Relaxed crystal structures

HfSnO4 (Cmmm), relaxed in PBE0:
{"group": "Cmmm", "cell": {"a": 6.771, "b": 6.826, "c": 3.199}, "sites": [["Hf", "2a", 0, 0, 0], ["Sn", "2c", 0.5, 0, 0.5], ["O", "4h", 0.1958, 0, 0.5], ["O", "4i", 0, 0.307, 0]]}

HfSnO4 (P2/c), relaxed in PBE0:
{"group": "P2/c", "cell": {"a": 4.825, "b": 5.735, "c": 5.232, "beta": 91.14}, "sites": [["Hf", "2f", 0.5, 0.6732, 0.25], ["Sn", "2e", 0, 0.1661, 0.25], ["O", "4g", 0.2731, 0.3905, 0.4164], ["O", "4g", 0.2256, 0.1082, 0.9252]]}
